Relaxed crystal structures

SrRh5As2 (Immm), relaxed in r2SCAN:
{"group": "Immm", "cell": {"a": 3.957, "b": 7.005, "c": 9.714}, "sites": [["Sr", "2a", 0, 0, 0], ["Rh", "2d", 0.5, 0, 0.5], ["Rh", "8l", 0, 0.1932, 0.3499], ["As", "4j", 0.5, 0, 0.2577]]}

Co2Rh3Ge3 (Pbam), relaxed in r2SCAN:
{"group": "Pbam", "cell": {"a": 5.421, "b": 10.283, "c": 3.85}, "sites": [["Rh", "2c", 0, 0.5, 0], ["Rh", "4g", 0.1604, 0.2204, 0], ["Co", "4h", 0.3498, 0.3916, 0.5], ["Ge", "2a", 0, 0, 0], ["Ge", "4h", 0.4247, 0.1583, 0.5]]}

Co3Rh8Ga5 (Pm-3m), relaxed in r2SCAN:
{"group": "Pm-3m", "cell": {"a": 5.96}, "sites": [["Ga", "1a", 0, 0, 0], ["Ga", "1b", 0.5, 0.5, 0.5], ["Ga", "3d", 0.5, 0, 0], ["Co", "3c", 0, 0.5, 0.5], ["Rh", "8g", 0.2487, 0.2487, 0.2487]]}

Mg3Ni3Rh8Ga2 (Pm-3m), relaxed in r2SCAN:
{"group": "Pm-3m", "cell": {"a": 5.996}, "sites": [["Ga", "1a", 0, 0, 0], ["Ga", "1b", 0.5, 0.5, 0.5], ["Mg", "3d", 0.5, 0, 0], ["Ni", "3c", 0, 0.5, 0.5], ["Rh", "8g", 0.2542, 0.2542, 0.2542]]}

VNiRh4Ga2 (P4/mmm), relaxed in PBEsol:
{"group": "P4/mmm", "cell": {"a": 3.925, "c": 6.768}, "sites": [["V", "1a", 0, 0, 0], ["Ni", "1d", 0.5, 0.5, 0.5], ["Ga", "1c", 0.5, 0.5, 0], ["Ga", "1b", 0, 0, 0.5], ["Rh", "4i", 0, 0.5, 0.2461]]}

TiFeRh3ZnAl2 (Pmm2), relaxed in r2SCAN:
{"group": "Pmm2", "cell": {"a": 4.283, "b": 4.236, "c": 5.916}, "sites": [["Ti", "1a", 0, 0, 0], ["Al", "1d", 0.5, 0.5, -0.0086], ["Al", "1a", 0, 0, 0.4892], ["Zn", "1d", 0.5, 0.5, 0.4865], ["Fe", "1b", 0, 0.5, 0.2496], ["Rh", "1c", 0.5, 0, 0.2377], ["Rh", "1b", 0, 0.5, 0.7433], ["Rh", "1c", 0.5, 0, 0.7383]]}

TiFeRh3ZnGa2 (Pmm2), relaxed in r2SCAN:
{"group": "Pmm2", "cell": {"a": 4.298, "b": 4.252, "c": 5.907}, "sites": [["Ti", "1a", 0, 0, 0], ["Ga", "1d", 0.5, 0.5, -0.0025], ["Ga", "1a", 0, 0, 0.4877], ["Zn", "1d", 0.5, 0.5, 0.4912], ["Fe", "1b", 0, 0.5, 0.2539], ["Rh", "1c", 0.5, 0, 0.2409], ["Rh", "1b", 0, 0.5, 0.7449], ["Rh", "1c", 0.5, 0, 0.7401]]}

Ni5Rh6Be5 (P4/mmm), relaxed in r2SCAN:
{"group": "P4/mmm", "cell": {"a": 2.762, "c": 22.655}, "sites": [["Be", "1a", 0, 0, 0], ["Rh", "2h", 0.5, 0.5, 0.0613], ["Be", "2g", 0, 0, 0.1217], ["Rh", "2h", 0.5, 0.5, 0.1831], ["Be", "2g", 0, 0, 0.2418], ["Rh", "2h", 0.5, 0.5, 0.3043], ["Ni", "2g", 0, 0, 0.3761], ["Ni", "2h", 0.5, 0.5, 0.4384], ["Ni", "1b", 0, 0, 0.5]]}

Li2Co2NiRh3 (P-6m2), relaxed in PBEsol:
{"group": "P-6m2", "cell": {"a": 2.6, "c": 16.71}, "sites": [["Rh", "1a", 0, 0, 0], ["Li", "2h", "1/3", "2/3", 0.1287], ["Rh", "2g", 0, 0, 0.2624], ["Co", "2h", "1/3", "2/3", 0.3851], ["Ni", "1b", 0, 0, 0.5]]}

Co5Rh6Al5 (Pmma), relaxed in PBEsol:
{"group": "Pmma", "cell": {"a": 4.114, "b": 22.884, "c": 4.21}, "sites": [["Al", "2e", 0.25, 0, 0.2504], ["Rh", "4k", 0.25, 0.0653, 0.7503], ["Al", "4k", 0.25, 0.1316, 0.2512], ["Rh", "4k", 0.25, 0.1957, 0.7515], ["Al", "4k", 0.25, 0.264, 0.2587], ["Rh", "4k", 0.25, 0.3264, 0.7649], ["Co", "4k", 0.25, 0.3956, 0.3115], ["Co", "4k", 0.25, 0.4457, 0.8233], ["Co", "2f", 0.25, 0.5, 0.3266]]}

Co4Ni3Rh9Al8 (Pmma), relaxed in r2SCAN:
{"group": "Pmma", "cell": {"a": 4.149, "b": 34.313, "c": 4.219}, "sites": [["Rh", "2e", 0.25, 0, 0.75], ["Al", "4k", 0.25, 0.0436, 0.2501], ["Rh", "4k", 0.25, 0.0871, 0.7501], ["Al", "4k", 0.25, 0.131, 0.2502], ["Rh", "4k", 0.25, 0.1742, 0.7504], ["Al", "4k", 0.25, 0.2187, 0.2515], ["Rh", "4k", 0.25, 0.261, 0.7517], ["Al", "4k", 0.25, 0.3071, 0.2619], ["Rh", "4k", 0.25, 0.348, 0.7706], ["Ni", "4k", 0.25, 0.3934, 0.3066], ["Co", "4k", 0.25, 0.4277, 0.8163], ["Co", "4k", 0.25, 0.464, 0.3307], ["Ni", "2f", 0.25, 0.5, 0.8348]]}

Co3Ni2Rh6Be2Al3 (P4/mmm), relaxed in PBEsol:
{"group": "P4/mmm", "cell": {"a": 2.88, "c": 22.576}, "sites": [["Co", "1a", 0, 0, 0], ["Co", "2h", 0.5, 0.5, 0.0562], ["Ni", "2g", 0, 0, 0.1106], ["Rh", "2h", 0.5, 0.5, 0.1802], ["Rh", "2h", 0.5, 0.5, 0.3142], ["Rh", "2h", 0.5, 0.5, 0.4332], ["Be", "2g", 0, 0, 0.3734], ["Al", "1b", 0, 0, 0.5], ["Al", "2g", 0, 0, 0.2468]]}

CoNi4Rh6Be4Al (P4/mmm), relaxed in r2SCAN:
{"group": "P4/mmm", "cell": {"a": 2.829, "c": 22.38}, "sites": [["Co", "1a", 0, 0, 0], ["Ni", "2h", 0.5, 0.5, 0.0593], ["Ni", "2g", 0, 0, 0.1194], ["Rh", "2h", 0.5, 0.5, 0.1882], ["Be", "2g", 0, 0, 0.2507], ["Rh", "2h", 0.5, 0.5, 0.3093], ["Be", "2g", 0, 0, 0.3686], ["Rh", "2h", 0.5, 0.5, 0.4312], ["Al", "1b", 0, 0, 0.5]]}
